Relaxed crystal structures

Ca2GaSn (Amm2), relaxed in r2SCAN:
{"group": "Amm2", "cell": {"a": 4.345, "b": 4.593, "c": 11.36}, "sites": [["Ca", "2a", 0, 0, 0], ["Ca", "2b", 0.5, 0, 0.2784], ["Ga", "2a", 0, 0, 0.7176], ["Sn", "2b", 0.5, 0, 0.5676]]}

LiPt2Ga (I4/mmm), relaxed in r2SCAN:
{"group": "I4/mmm", "cell": {"a": 4.031, "c": 6.692}, "sites": [["Li", "2b", 0, 0, 0.5], ["Ga", "2a", 0, 0, 0], ["Pt", "4d", 0, 0.5, 0.25]]}

Ba2GaSn (Amm2), relaxed in r2SCAN:
{"group": "Amm2", "cell": {"a": 4.6, "b": 5.164, "c": 12.789}, "sites": [["Ba", "2a", 0, 0, 0], ["Ba", "2b", 0.5, 0, 0.2773], ["Ga", "2a", 0, 0, 0.7077], ["Sn", "2b", 0.5, 0, 0.576]]}

Ba2GaBi (Amm2), relaxed in r2SCAN:
{"group": "Amm2", "cell": {"a": 4.703, "b": 5.253, "c": 12.529}, "sites": [["Ba", "2a", 0, 0, 0], ["Ba", "2b", 0.5, 0, 0.2719], ["Ga", "2a", 0, 0, 0.716], ["Bi", "2b", 0.5, 0, 0.5678]]}

Ba2PtGa (Amm2), relaxed in PBE:
{"group": "Amm2", "cell": {"a": 4.513, "b": 4.989, "c": 11.763}, "sites": [["Ba", "2a", 0, 0, 0], ["Ba", "2b", 0.5, 0, 0.2881], ["Ga", "2a", 0, 0, 0.6922], ["Pt", "2b", 0.5, 0, 0.5906]]}

Ba2AgGa (Amm2), relaxed in r2SCAN:
{"group": "Amm2", "cell": {"a": 4.812, "b": 5.21, "c": 11.39}, "sites": [["Ba", "2a", 0, 0, 0], ["Ba", "2b", 0.5, 0, 0.2939], ["Ga", "2a", 0, 0, 0.6948], ["Ag", "2b", 0.5, 0, 0.6008]]}

Sr2GaPb (Amm2), relaxed in PBE:
{"group": "Amm2", "cell": {"a": 4.618, "b": 4.899, "c": 12.22}, "sites": [["Sr", "2a", 0, 0, 0], ["Sr", "2b", 0.5, 0, 0.2773], ["Ga", "2a", 0, 0, 0.716], ["Pb", "2b", 0.5, 0, 0.5676]]}

Sr2GaSn (Amm2), relaxed in r2SCAN:
{"group": "Amm2", "cell": {"a": 4.499, "b": 4.862, "c": 12.084}, "sites": [["Sr", "2a", 0, 0, 0], ["Sr", "2b", 0.5, 0, 0.2792], ["Ga", "2a", 0, 0, 0.712], ["Sn", "2b", 0.5, 0, 0.572]]}

Sr2GaPb (Amm2), relaxed in r2SCAN:
{"group": "Amm2", "cell": {"a": 4.572, "b": 4.875, "c": 12.137}, "sites": [["Sr", "2a", 0, 0, 0], ["Sr", "2b", 0.5, 0, 0.277], ["Ga", "2a", 0, 0, 0.7144], ["Pb", "2b", 0.5, 0, 0.5681]]}

Ba2IrGa (Amm2), relaxed in PBE:
{"group": "Amm2", "cell": {"a": 4.48, "b": 4.735, "c": 12.443}, "sites": [["Ba", "2a", 0, 0, 0], ["Ba", "2b", 0.5, 0, 0.276], ["Ga", "2a", 0, 0, 0.6898], ["Ir", "2b", 0.5, 0, 0.6]]}

Ba2IrGa (Amm2), relaxed in r2SCAN:
{"group": "Amm2", "cell": {"a": 4.44, "b": 4.768, "c": 12.226}, "sites": [["Ba", "2a", 0, 0, 0], ["Ba", "2b", 0.5, 0, 0.2795], ["Ga", "2a", 0, 0, 0.6898], ["Ir", "2b", 0.5, 0, 0.6]]}

Sr2GaSn (C2/m), relaxed in r2SCAN:
{"group": "C2/m", "cell": {"a": 12.071, "b": 4.891, "c": 8.962, "beta": 90.03}, "sites": [["Sr", "4i", 0.3578, 0, 0.1183], ["Sr", "4i", 0.6366, 0, 0.37], ["Ga", "4i", 0.067, 0, 0.116], ["Sn", "4i", 0.9284, 0, 0.3665]]}

Sr2GaSn (Pmc21), relaxed in r2SCAN:
{"group": "Pmc2_1", "cell": {"a": 4.493, "b": 6.482, "c": 9.059}, "sites": [["Sr", "2a", 0, 0.87, 0.18], ["Sr", "2b", 0.5, 0.6281, 0.8167], ["Ga", "2a", 0, 0.3777, 0.0356], ["Sn", "2b", 0.5, 0.1365, 0.9664]]}
